Relaxed surfaces of Lu2Mo3O12 (Pbcn)

Miller indices refer to the conventional cell with roughly a = 13.7 Å, b = 9.8 Å, c = 9.9 Å. A slab's termination, or an adsorbate's site, needn't be the most stable one. Unless it was free, the lattice is the bulk crystal's, which may come from another functional.

A (211) slab (24 Lu, 36 Mo and 144 O atoms), relaxed in r2SCAN with the first 112 atoms held:
204
Lattice="14.0427 0 0 -0.149 19.6534 0 0 0 31.9473" pbc="T T F"
O 1.718 16.715 11.88
O 5.734 1.523 11.986
Mo 5.529 3.275 12.049
O 0.47 19.295 11.966
O 9.562 2.629 12.24
Mo 12.523 5.989 12.162
O 5.906 11.176 12.157
O 8.148 12.987 12.24
Mo 12.089 15.555 12.417
O 12.231 17.311 12.351
Mo 1.906 18.379 12.422
O 4.674 8.359 12.532
O 2.834 6.152 12.601
O 7.736 15.991 12.589
O 11.759 0.804 12.69
O 11.931 10.456 12.861
O 1.828 13.837 12.943
O 1.811 3.323 13.119
O 5.939 18.175 13.063
Mo 7.115 11.927 13.199
O 8.852 5.428 13.31
Mo 10.55 1.831 13.464
Mo 3.642 7.378 13.572
O 5.34 3.781 13.725
Mo 6.928 16.935 13.836
O 12.381 5.886 13.916
O 8.103 10.687 13.972
O 12.215 15.025 14.092
O 2.111 18.406 14.174
O 2.433 8.405 14.345
O 11.358 3.057 14.434
O 6.307 12.872 14.446
O 9.518 0.849 14.503
Mo 12.137 10.483 14.613
Mo 1.954 13.307 14.618
O 1.811 11.551 14.684
O 4.63 6.58 14.795
O 5.895 15.876 14.795
Mo 1.668 3.22 14.873
O 8.136 17.687 14.878
Mo 8.663 5.934 14.986
O 8.458 7.685 15.049
O 13.573 9.567 15.069
O 12.325 12.147 15.155
O 3.507 13.807 15.285
O 1.795 1.534 15.368
O 0.116 3.877 15.386
O 10.72 9.774 15.386
O 2.968 4.159 15.608
O 0.655 14.022 15.572
Lu 5.113 4.654 15.746
Lu 12.146 4.662 15.737
O 7.246 5.147 15.679
O 10.1 5.46 15.892
Lu 1.577 9.705 15.869
Lu 8.587 9.696 15.878
Lu 5.519 14.141 16.078
Lu 12.552 14.15 16.07
O 11.039 18.386 16.055
Lu 1.983 19.192 16.202
Lu 8.992 19.184 16.21
O 4.277 0.034 16.34
O 13.893 18.699 16.269
O 6.441 9.824 16.375
O 7.129 0.316 16.561
O 5.45 2.659 16.579
O 10.419 14.072 16.561
O 3.589 10.039 16.662
O 8.813 11.699 16.792
O 7.566 14.279 16.878
O 12.681 16.161 16.898
Mo 12.475 17.912 16.962
Mo 5.576 0.972 17.074
O 13.002 6.159 17.069
O 1.201 7.97 17.152
O 2.466 17.266 17.153
Mo 5.142 10.539 17.329
O 5.285 12.295 17.263
Mo 9.002 13.363 17.334
O 11.77 3.343 17.445
O 9.929 1.136 17.513
O 0.789 10.974 17.502
O 4.663 15.441 17.603
O 4.984 5.44 17.774
O 8.924 8.821 17.855
O 13.035 13.158 17.976
O 8.758 17.96 18.031
Mo 0.168 6.911 18.112
O 1.905 0.411 18.223
Mo 3.454 16.468 18.376
Mo 10.738 2.362 18.484
O 12.287 18.418 18.637
Mo -0.019 11.919 18.748
O 5.434 0.87 18.829
O 1.157 5.671 18.884
O 5.268 10.008 19.005
O 9.207 13.39 19.086
O 9.529 3.389 19.257
O 4.262 17.694 19.346
O 13.403 7.855 19.358
O 2.422 15.486 19.415
Mo 5.19 5.467 19.526
Mo 9.05 8.291 19.531
O 8.907 6.535 19.596
O 11.726 1.564 19.707
O 12.991 10.859 19.707
O 1.189 12.67 19.791
Mo 8.615 17.857 19.785
Mo 1.716 0.918 19.898
O 1.511 2.669 19.962
O 6.626 4.551 19.981
O 5.378 7.131 20.067
O 9.714 11.508 7.307
O 13.978 2.412 7.399
O 5.086 15.512 7.927
O 8.841 18.838 8.048
O 1.498 10.795 8.135
O 8.764 8.113 8.17
Mo 9.618 11.656 8.987
Mo 13.707 2.462 9.072
O 12.363 3.478 9.386
O 9.152 13.342 9.433
O 8.432 10.496 9.613
Mo 4.995 15.629 9.605
O 13.316 0.782 9.705
O 11.229 11.229 9.719
Mo 8.885 18.371 9.667
Mo 8.541 8.209 9.831
Mo 1.55 10.876 9.814
O 8.683 16.603 9.77
O 1.162 3.176 9.921
O 3.388 14.991 10.148
O 5.136 17.362 10.079
O 6.769 8.592 10.27
O 3.152 10.151 10.343
O 1.443 12.606 10.289
O 6.335 14.703 10.338
O 8.557 6.454 10.356
O 0.11 10.007 10.445
O 10.484 18.814 10.368
O 7.519 19.182 10.541
O 10.082 8.724 10.64
Lu 8.471 14.746 10.829
Lu 5.151 9.65 10.94
Lu 12.005 9.671 10.876
Lu 1.511 14.616 11.032
O 4.098 3.788 11.145
Lu 5.511 19.094 11.235
Lu 12.402 19.229 11.192
O 6.969 4.008 11.346
Lu 1.977 4.392 11.33
Lu 9.049 4.695 11.341
O 13.407 14.892 11.416
O 11.155 5.135 11.454
O 0.034 5.3 11.674
O 12.53 7.669 11.668
O 3.329 19.113 11.668
O 10.537 15.071 11.761
O 10.602 8.775 20.186
O 3.767 4.733 20.279
O 8.609 16.177 20.28
O 7.061 18.546 20.273
O 7.732 8.954 20.531
O 9.984 18.711 20.493
O 0.275 0.185 20.602
Lu 12.09 19.151 20.606
Lu 5.119 19.453 20.617
Lu 1.585 4.752 20.712
O 3.147 0.404 20.802
Lu 8.737 4.617 20.755
Lu 5.585 9.23 20.915
Lu 1.945 14.196 21.008
Lu 12.668 9.1 21.119
Lu 9.133 14.175 21.071
O 11.056 15.122 21.307
O 13.62 4.664 21.406
O 6.986 13.839 21.503
O 10.655 5.032 21.579
O 0.76 9.143 21.61
O 3.944 13.695 21.604
O 12.582 17.392 21.592
O 5.653 11.24 21.659
O 0.326 15.253 21.678
O 3.707 8.855 21.8
O 1.96 6.484 21.869
O 6.083 1.016 22.026
Mo 5.546 12.97 22.134
Mo 12.598 15.637 22.117
O 7.972 3.41 22.242
O 12.455 7.243 22.178
O 9.91 12.617 22.228
Mo 12.254 5.475 22.281
Mo 2.101 8.217 22.342
O 12.707 13.35 22.334
O 11.986 10.504 22.515
O 8.925 0.715 22.561
Mo 7.58 1.731 22.875
Mo 11.521 12.19 22.961
O 5.598 13.051 23.813
O 12.375 15.733 23.777
O 12.298 5.008 23.9
O 2.01 8.334 24.02
O 7.31 1.781 24.548
O 11.424 12.338 24.64

A (011) slab (16 Lu, 24 Mo and 96 O atoms), relaxed in r2SCAN:
136
Lattice="13.7507 0 0 0 14.0427 0 0 0 31.5314" pbc="T T F"
O 8.688 13.138 7.626
O 0.513 8.613 8.753
O 1.73 2.449 9.02
O 8.895 7.66 9.217
Mo 8.313 12.977 9.264
O 6.756 12.035 9.463
O 6.669 3.053 9.785
O 7.935 0.526 9.928
O 3.444 4.555 9.9
O 9.714 12.209 10.126
Mo 1.927 3.614 10.229
Mo 13.428 8.662 10.22
O 12.297 10.066 10.216
O 0.417 4.59 10.343
O 12.524 7.135 10.452
O 7.095 5.937 10.581
Mo 8.72 6.728 10.613
Lu 5.404 4.651 10.72
O 10.056 5.532 10.687
Lu 5.122 12.543 10.65
O 3.014 12.175 10.793
O 5.421 0.499 10.907
Lu 12.15 5.1 10.973
Lu 11.648 11.935 10.965
O 11.727 0.076 11.098
Mo 6.584 1.886 11.112
O 11.588 2.971 11.125
O 0.123 12.241 11.331
O 0.867 8.828 11.557
O 2.168 2.763 11.778
O 8.825 7.816 12.04
Mo 1.729 12.324 12.037
Mo 11.793 1.521 12.106
O 5.52 2.975 12.052
O 7.943 1.807 12.244
O 4.708 5.755 12.453
O 5.792 11.915 12.505
O 13.362 1.612 12.887
O 1.934 13.852 12.884
O 11.282 11.351 12.961
O 12.54 5.193 13.059
O 1.925 11.027 13.209
O 10.585 1.402 13.39
O 3.529 8.165 13.464
Lu 1.479 8.892 13.611
Lu 1.645 1.871 13.651
O 8.085 13.25 13.735
Mo 4.755 6.931 13.763
O 6.335 7.696 13.775
O 7.853 10.402 13.826
Mo 6.958 11.909 13.867
O 0.938 6.805 14.091
Lu 8.432 8.281 14.075
O 13.175 9.505 14.14
Lu 8.596 1.326 14.249
O 1.055 3.927 14.323
Mo 0.001 5.336 14.358
Mo 11.645 10.328 14.378
O 3.621 1.789 14.558
O 10.392 9.112 14.579
O 9.034 6.268 14.709
O 6.477 1.463 14.874
O 8.741 3.403 14.921
O 4.506 6.121 15.313
O 6.053 12.061 15.354
O 0.819 1.222 15.625
Mo 4.952 1.73 15.711
O 2 9.355 15.725
Mo 8.798 4.919 15.82
O 11.751 11.337 15.806
O 12.932 5.427 15.907
O 9.245 0.528 16.218
O 7.698 8.631 16.178
O 5.01 3.246 16.61
O 7.274 5.186 16.657
O 4.717 0.381 16.823
O 10.129 4.86 16.974
O 3.359 11.579 16.952
Mo -0.001 1.313 17.174
O 12.696 2.722 17.208
Mo 2.105 10.363 17.154
Lu 5.154 5.323 17.282
O 0.575 11.187 17.392
O 12.812 13.886 17.44
Lu 5.319 12.41 17.457
Mo 6.793 8.782 17.664
O 5.898 10.289 17.705
O 5.665 7.442 17.797
O 7.416 12.996 17.756
Mo 8.995 13.761 17.768
Lu 12.105 4.778 17.88
Lu 12.271 11.8 17.92
O 3.165 5.247 18.141
O 10.222 12.527 18.067
O 11.826 9.664 18.323
O 1.211 1.456 18.473
O 0.389 5.037 18.644
O 11.817 6.84 18.648
O 2.468 9.341 18.571
O 7.959 8.776 19.026
O 9.042 0.894 19.078
O 5.807 4.842 19.287
Mo 1.957 5.128 19.425
O 8.231 3.674 19.48
Mo 12.022 8.368 19.494
O 4.925 12.876 19.491
O 11.583 3.885 19.753
O 12.883 11.863 19.974
O 13.628 8.45 20.2
O 2.163 3.678 20.407
Mo 7.167 4.763 20.419
O 2.024 6.573 20.433
Lu 1.601 1.549 20.558
O 8.329 6.15 20.625
Lu 2.103 8.756 20.566
O 10.737 8.517 20.738
O 3.695 1.117 20.845
Lu 8.347 1.998 20.811
Lu 8.629 8.149 20.881
Mo 5.031 13.964 20.918
O 6.656 0.712 20.951
O 1.227 13.556 21.079
O 13.334 2.059 21.189
Mo 11.824 3.035 21.302
O 1.453 10.626 21.316
Mo 0.322 12.03 21.312
O 4.037 8.483 21.405
O 10.307 2.094 21.632
O 5.815 6.123 21.603
O 7.082 3.596 21.746
O 6.995 8.657 22.068
Mo 5.437 7.715 22.267
O 4.856 13.032 22.314
O 12.021 4.2 22.512
O 13.238 12.078 22.778
O 5.063 7.554 23.905

A (011) slab (24 Lu, 36 Mo and 144 O atoms), relaxed in r2SCAN:
204
Lattice="13.7507 0 0 0 14.0427 0 0 0 38.5524" pbc="T T F"
O 8.737 13.195 7.562
O 0.654 8.656 8.826
O 1.812 2.432 8.99
Mo 8.346 13.003 9.192
O 8.913 7.796 9.331
O 6.798 12.036 9.356
O 6.67 3.078 9.765
O 7.918 0.533 9.872
O 3.454 4.569 9.933
O 9.76 12.26 10.06
Mo 1.949 3.591 10.214
O 12.356 10.07 10.211
O 0.424 4.546 10.277
Mo 13.505 8.678 10.255
O 12.609 7.138 10.425
O 7.123 5.952 10.537
Lu 5.159 12.528 10.551
Lu 5.419 4.684 10.724
O 10.084 5.587 10.67
Mo 8.73 6.767 10.658
O 5.373 0.5 10.788
O 3.059 12.174 10.815
Lu 12.171 5.104 10.911
Lu 11.694 11.958 10.903
O 11.839 0.092 11.051
Mo 6.531 1.878 11.056
O 11.603 2.975 11.137
O 0.175 12.204 11.375
O 0.886 8.842 11.641
O 2.145 2.733 11.765
O 5.471 2.962 12.005
Mo 11.813 1.512 12.099
Mo 1.782 12.321 12.07
O 7.859 1.732 12.216
O 8.781 7.76 12.153
O 5.914 11.897 12.373
O 4.811 5.842 12.453
O 11.259 11.412 12.89
O 1.952 13.861 12.904
O 13.34 1.629 12.958
O 12.579 5.207 12.984
O 10.542 1.319 13.312
O 2.016 11.041 13.255
O 3.548 8.159 13.6
Lu 1.652 1.881 13.673
Lu 1.501 8.932 13.702
Mo 4.783 6.92 13.849
Mo 6.925 11.871 13.849
O 8.067 13.203 13.842
O 7.803 10.358 13.92
O 6.356 7.688 14.015
O 0.904 6.852 14.111
O 13.204 9.665 14.139
Lu 8.56 1.312 14.206
Lu 8.475 8.264 14.206
O 1.113 3.978 14.253
Mo 0.012 5.346 14.304
Mo 11.642 10.434 14.332
O 10.436 9.175 14.533
O 3.626 1.814 14.597
O 8.777 3.416 14.727
O 9.165 6.262 14.77
O 6.47 1.476 14.952
O 5.86 12.025 15.23
O 4.477 5.983 15.31
O 0.839 1.345 15.684
O 11.679 11.483 15.74
Mo 4.93 1.7 15.778
Mo 8.831 4.843 15.758
O 12.901 5.356 15.833
O 1.857 9.318 15.86
O 9.2 0.703 16.23
O 7.989 8.552 16.372
O 7.269 5.064 16.536
O 4.976 3.177 16.742
O 4.661 0.307 16.831
O 10.089 4.633 16.976
O 3.261 11.516 17.072
Mo 0.01 1.363 17.237
O 12.653 2.735 17.323
Lu 5.208 5.296 17.285
Mo 1.963 10.339 17.288
Lu 5.273 12.293 17.347
O 12.847 13.912 17.448
O 0.435 11.187 17.518
O 6.03 10.264 17.624
O 7.309 13.098 17.635
O 5.724 7.406 17.692
Mo 6.892 8.728 17.735
Mo 8.871 13.9 17.742
Lu 12.092 4.814 17.805
Lu 12.125 11.885 17.859
O 10.115 12.691 18.046
O 3.182 5.343 18.07
O 11.709 6.933 18.198
O 11.502 9.809 18.233
O 1.188 1.517 18.545
O 0.37 5.106 18.611
O 2.278 9.353 18.719
O 8.841 1.01 19.078
Mo 11.784 8.37 19.212
O 7.816 8.687 19.239
O 5.935 4.909 19.314
Mo 1.966 5.225 19.341
O 4.91 12.585 19.475
O 11.473 4.243 19.834
O 13.381 8.49 19.941
O 12.563 12.079 20.007
O 2.249 3.786 20.319
O 2.041 6.663 20.355
O 3.636 0.905 20.506
O 10.568 8.252 20.483
Lu 1.625 1.71 20.693
Lu 1.658 8.781 20.748
Mo 6.859 4.868 20.817
Mo 4.88 13.739 20.811
O 6.442 0.498 20.918
O 7.72 3.331 20.928
O 8.026 6.19 20.86
O 13.316 2.409 21.034
O 0.904 13.727 21.104
Lu 8.478 1.303 21.206
O 1.098 10.861 21.23
Mo 11.788 3.257 21.265
Lu 8.542 8.3 21.268
Mo 13.741 12.232 21.316
O 10.49 2.08 21.48
O 3.661 8.963 21.576
O 9.09 13.289 21.721
O 8.774 10.418 21.81
O 6.481 8.531 22.016
O 5.761 5.043 22.18
O 4.551 12.893 22.322
O 11.893 4.278 22.692
O 0.85 8.24 22.719
O 2.072 2.112 22.812
Mo 4.92 8.753 22.794
Mo 8.821 11.895 22.774
O 12.912 12.251 22.868
O 9.273 7.613 23.242
O 7.891 1.571 23.323
O 7.281 12.119 23.6
O 4.585 7.333 23.782
O 4.973 10.179 23.826
O 3.315 4.421 24.02
O 10.125 11.782 23.956
Mo 2.109 3.162 24.22
Mo 13.738 8.249 24.249
Lu 5.275 5.332 24.346
O 12.638 9.618 24.299
Lu 5.191 12.284 24.347
O 0.547 3.93 24.413
O 12.847 6.743 24.442
O 7.395 5.908 24.537
O 5.947 3.237 24.633
O 5.683 0.392 24.71
Mo 6.825 1.725 24.703
Mo 8.967 6.676 24.704
Lu 12.249 4.664 24.85
Lu 12.099 11.715 24.88
O 10.203 5.436 24.952
O 3.208 12.276 25.241
O 11.735 2.554 25.297
O 1.172 8.389 25.568
O 0.41 11.967 25.595
O 11.798 13.777 25.649
O 2.492 2.184 25.663
O 8.939 7.754 26.099
O 7.837 1.699 26.18
O 5.891 11.864 26.336
O 4.97 5.836 26.399
Mo 11.968 1.274 26.482
O 8.28 10.633 26.548
Mo 1.938 12.084 26.454
O 11.605 10.863 26.788
O 12.865 4.754 26.912
O 13.576 1.391 27.177
O 2.148 10.621 27.415
Mo 7.219 11.717 27.496
O 1.911 13.503 27.502
Lu 2.056 1.637 27.65
Lu 1.58 8.492 27.642
O 10.692 1.422 27.737
Lu 8.331 8.911 27.829
O 8.378 13.096 27.764
Mo 5.021 6.829 27.895
O 3.666 8.009 27.882
Lu 8.592 1.067 28.002
O 6.627 7.644 28.016
O 1.142 6.458 28.127
O 1.394 3.526 28.341
Mo 0.246 4.918 28.297
O 13.327 9.05 28.275
Mo 11.802 10.005 28.338
O 3.991 1.336 28.492
O 10.297 9.027 28.619
O 5.833 13.063 28.681
O 7.08 10.518 28.787
O 6.952 1.559 29.196
O 4.838 5.8 29.221
Mo 5.405 0.592 29.36
O 11.939 11.164 29.562
O 13.097 4.939 29.727
O 5.014 0.4 30.991

A (012) slab (24 Lu, 36 Mo and 144 O atoms), relaxed in r2SCAN with the first 118 atoms held:
204
Lattice="13.7507 0 0 0 22.1327 0 0 0 31.5068" pbc="T T F"
O 5.694 8.009 11.874
O 11.827 17.416 11.914
O 10.501 5.071 12.079
O 9.17 11.049 12.075
O 6.447 3.393 12.247
Lu 8.502 4.216 12.22
Lu 12.124 15.267 12.212
Mo 4.896 2.564 12.316
O 3.25 15.981 12.389
O 7.701 19.357 12.428
O 0.826 2.697 12.547
O 11.827 7.588 12.54
Mo 11.771 19.092 12.458
O 12.569 13.151 12.649
O 4.581 10.707 12.75
Mo 0 11.869 12.913
O 0.428 15.733 12.89
Mo 0 1.259 13.144
O 13.323 19.528 13.167
O 9.17 2.421 13.307
O 1.182 22.11 13.408
O 1.923 5.54 13.517
O 12.925 10.431 13.51
O 6.049 15.904 13.629
Mo 1.979 16.169 13.599
Mo 8.855 10.564 13.741
O 10.501 19.28 13.668
Lu 5.249 8.913 13.837
O 7.303 9.735 13.81
Lu 1.627 19.994 13.845
O 4.581 2.08 13.982
O 3.25 8.057 13.978
O 1.182 12.417 14.101
O 1.923 17.845 14.143
O 8.799 21.824 14.142
O 8.057 5.119 14.183
O 10.125 9.479 14.307
O 11.456 15.456 14.302
Lu 12.124 8.623 14.447
Lu 8.502 19.675 14.44
Mo 1.979 6.972 14.544
O 0.428 7.801 14.474
O 3.625 20.388 14.617
Mo 8.855 1.367 14.685
O 12.925 1.632 14.655
O 6.049 7.105 14.775
O 8.799 11.996 14.767
O 8.057 17.558 14.877
O 2.295 15.115 14.977
Mo 6.875 16.277 15.14
O 6.447 20.14 15.118
O 7.303 1.803 15.394
Mo 6.875 5.667 15.371
O 11.456 6.829 15.534
O 5.694 4.385 15.635
O 4.952 9.948 15.744
O 7.701 14.839 15.737
Mo 4.896 20.576 15.826
O 10.125 1.555 15.895
O 0.826 20.312 15.856
O 13.323 14.142 16.037
Mo 11.771 14.972 15.968
Lu 5.249 2.269 16.072
Lu 1.627 13.32 16.064
O 2.295 6.487 16.21
O 3.625 12.465 16.205
O 5.694 16.825 16.329
O 4.952 0.12 16.37
O 11.827 4.099 16.369
O 12.569 9.527 16.41
O 10.501 13.886 16.534
O 9.17 19.864 16.529
Lu 12.124 1.949 16.667
O 6.447 12.209 16.702
Lu 8.502 13.031 16.675
O 3.25 2.663 16.844
Mo 4.896 11.38 16.771
Mo 11.771 5.775 16.913
O 7.701 6.039 16.883
O 0.826 11.512 17.002
O 11.827 16.404 16.995
O 12.569 21.966 17.104
O 4.581 19.523 17.205
O 0.428 2.415 17.345
Mo 0 20.684 17.368
O 13.323 6.211 17.621
Mo 0 10.075 17.599
O 9.17 11.236 17.762
O 1.182 8.793 17.862
O 1.923 14.355 17.972
O 12.925 19.247 17.964
O 6.049 2.587 18.084
Mo 1.979 2.851 18.054
O 10.501 5.963 18.122
Mo 8.855 19.379 18.195
Lu 1.627 6.677 18.299
Lu 5.249 17.728 18.292
O 7.303 18.55 18.265
O 4.581 10.895 18.437
O 3.25 16.873 18.432
O 1.923 4.527 18.597
O 8.799 8.506 18.596
O 8.057 13.934 18.638
O 1.182 21.232 18.556
O 11.456 2.139 18.757
O 10.125 18.294 18.761
Lu 8.502 6.357 18.894
O 0.428 16.616 18.929
Lu 12.124 17.438 18.902
Mo 1.979 15.787 18.998
O 3.625 7.071 19.071
Mo 8.855 10.183 19.14
O 12.925 10.447 19.11
O 6.049 15.92 19.229
O 8.799 20.811 19.222
O 8.057 4.241 19.331
O 2.295 1.798 19.432
O 6.447 6.823 19.572
O 8.984 2.503 7.649
O 8.86 15.412 8.72
O 1.784 19.263 8.985
O 7.221 0.785 9.059
Mo 8.793 1.711 9.124
O 5.879 6.896 9.299
O 3.307 21.636 9.348
O 10.283 0.672 9.393
O 8.941 12.732 9.555
O 0.297 21.589 9.664
Lu 5.392 22.026 9.672
O 8.278 18.441 9.848
O 11.365 6.678 9.937
Mo 1.868 20.675 9.907
O 7.935 8.742 10.099
O 3.544 11.206 10.144
Mo 8.872 14.453 10.107
Lu 8.259 10.828 10.22
O 6.032 20.192 10.199
Lu 12.019 21.925 10.177
O 8.703 2.927 10.392
O 6.338 11.36 10.544
Mo 6.809 7.402 10.623
Mo 7 18.812 10.89
O 7.343 14.749 11.009
O 5.916 17.399 11.029
O 11.449 20.146 11.043
O 10.354 14.857 11.068
O 7.707 5.989 11.249
O 5.025 1.081 11.338
Mo 4.704 11.678 11.27
O 13.445 5.327 11.376
O 0.794 11.529 11.444
Mo 11.784 6.163 11.491
O 4.605 13.453 11.567
O 2.044 20.193 11.604
O 3.571 3.583 11.672
Lu 5.365 15.43 11.736
Lu 1.543 4.5 11.836
O 12.52 0.774 11.945
Mo 6.793 3.037 19.633
O 7.319 10.625 19.899
Mo 6.914 14.494 19.888
O 11.434 15.643 19.905
O 0.364 7.074 20.03
O 4.97 18.979 20.043
Mo 4.89 7.303 20.316
O 10.166 10.383 20.292
O 5.781 13.16 20.307
O 7.552 1.566 20.385
Mo 11.768 1.592 20.444
O 11.14 6.983 20.445
Lu 5.19 11.09 20.462
Lu 1.629 22.072 20.459
O 13.385 0.8 20.564
O 5.607 3.667 20.653
O 2.3 15.33 20.683
O 4.985 9.023 20.846
O 12.725 18.334 20.798
O 3.697 21.495 20.842
Lu 8.42 21.972 20.933
O 10.442 0.486 21.032
Lu 12.245 10.885 21.056
Mo 12.696 7.286 21.177
O 11.422 12.928 21.176
O 7.779 14.947 21.269
Mo 4.942 20.267 21.28
O 11.773 2.956 21.425
Mo 11.567 14.689 21.421
O 3.393 11.618 21.515
O 0.986 20.334 21.517
O 6.613 20.973 21.461
O 4.566 6.354 21.672
O 0.428 11.716 21.69
O 12.618 9.018 21.815
O 13.22 15.012 22.108
Mo 0.027 18.934 22.112
O 12.885 6.223 22.483
Mo 1.972 11.927 22.574
O 10.437 15.209 22.555
Lu 1.373 15.489 22.56
O 1.108 17.593 22.687
O 4.495 19.569 22.75
O 2.057 13.625 23.234
O 12.799 19.444 23.39
O 2.014 10.861 23.877

A (010) slab (16 Lu, 24 Mo and 96 O atoms), relaxed in r2SCAN:
136
Lattice="9.9823 0 0 0 13.7507 0 0 0 36.5319" pbc="T T F"
O 8.36 5.802 7.557
O 6.614 7.949 7.557
O 5.954 1.949 7.825
O 9.02 11.802 7.825
Mo 7.487 6.875 8.543
Mo 5.98 1.875 9.504
Mo 8.994 11.875 9.504
O 6.3 5.919 9.6
O 8.674 7.832 9.6
O 5.369 0.261 10.034
O 9.604 13.489 10.034
O 7.665 2.087 10.102
O 7.308 11.664 10.102
O 4.938 3.172 10.177
O 0.053 10.578 10.177
Lu 4.93 5.178 10.899
Lu 0.061 8.573 10.899
Lu 9.5 1.592 11.035
Lu 5.473 12.159 11.035
O 0.27 3.612 11.321
O 4.721 10.139 11.321
O 0.586 6.478 11.485
O 4.405 7.273 11.485
O 2.861 4.809 11.74
O 2.13 8.942 11.74
O 1.423 0.967 12.021
O 3.568 12.783 12.021
Mo 1.146 4.94 12.109
Mo 3.845 8.811 12.109
O 6.046 4.825 12.669
O 8.927 8.926 12.669
O 8.485 1.051 12.829
O 6.488 12.7 12.829
Mo 2.496 0 13.02
Mo 7.487 0 13.841
O 0.855 4.904 13.863
O 4.136 8.846 13.863
O 3.452 1.078 14.051
O 1.539 12.673 14.051
Mo 6.16 4.879 14.431
Mo 8.813 8.872 14.431
O 6.455 0.993 14.848
O 8.519 12.758 14.848
O 7.83 4.575 14.881
O 7.143 9.175 14.881
O 5.663 6.465 15.005
O 9.31 7.286 15.005
O 5.091 3.662 15.12
O 9.882 10.089 15.12
Lu 9.739 5.255 15.743
Lu 5.234 8.495 15.743
Lu 4.602 1.66 15.82
Lu 0.389 12.091 15.82
O 0.103 3.207 16.381
O 4.888 10.544 16.381
O 0.676 0.395 16.56
O 4.315 13.356 16.56
O 2.8 2.304 16.865
O 2.191 11.447 16.865
O 1.454 5.888 16.97
O 3.537 7.863 16.97
Mo 1.093 1.989 17.181
Mo 3.898 11.762 17.181
O 8.474 5.837 17.504
O 6.499 7.914 17.504
O 5.79 2.043 17.619
O 9.183 11.707 17.619
Mo 2.496 6.875 18.004
Mo 7.487 6.875 18.528
O 0.799 2.043 18.912
O 4.192 11.707 18.912
O 3.483 5.837 19.028
O 1.508 7.914 19.028
Mo 6.084 1.989 19.351
Mo 8.889 11.762 19.351
O 6.445 5.888 19.562
O 8.528 7.863 19.562
O 7.791 2.304 19.667
O 7.182 11.447 19.667
O 5.667 0.395 19.971
O 9.306 13.356 19.971
O 5.094 3.207 20.151
O 9.879 10.544 20.151
Lu 9.593 1.66 20.712
Lu 5.38 12.091 20.712
Lu 4.748 5.255 20.789
Lu 0.243 8.495 20.789
O 0.1 3.662 21.412
O 4.891 10.089 21.412
O 0.672 6.465 21.526
O 4.319 7.286 21.526
O 1.464 0.993 21.684
O 2.839 4.575 21.651
O 2.152 9.175 21.651
O 3.527 12.758 21.684
Mo 1.169 4.879 22.101
Mo 3.822 8.872 22.101
O 8.443 1.078 22.48
O 6.53 12.673 22.48
Mo 2.496 0 22.691
O 5.846 4.904 22.668
O 9.128 8.846 22.668
Mo 7.487 0 23.512
O 3.494 1.051 23.703
O 1.497 12.7 23.703
O 1.055 4.825 23.863
O 3.936 8.926 23.863
Mo 6.137 4.94 24.423
Mo 8.836 8.811 24.423
O 6.414 0.967 24.511
O 8.559 12.783 24.511
O 7.852 4.809 24.792
O 7.122 8.942 24.792
O 5.578 6.478 25.047
O 9.396 7.273 25.047
O 5.261 3.612 25.211
O 9.712 10.139 25.211
Lu 4.509 1.592 25.497
Lu 0.482 12.159 25.497
Lu 9.921 5.178 25.633
Lu 5.053 8.573 25.633
O 2.674 2.087 26.43
O 9.929 3.172 26.354
O 5.045 10.578 26.354
O 2.317 11.664 26.43
O 0.378 0.261 26.498
O 4.613 13.489 26.498
O 1.309 5.919 26.932
O 3.683 7.832 26.932
Mo 0.989 1.875 27.028
Mo 4.002 11.875 27.028
Mo 2.496 6.875 27.989
O 0.962 1.949 28.707
O 4.029 11.802 28.707
O 3.368 5.802 28.975
O 1.623 7.949 28.975
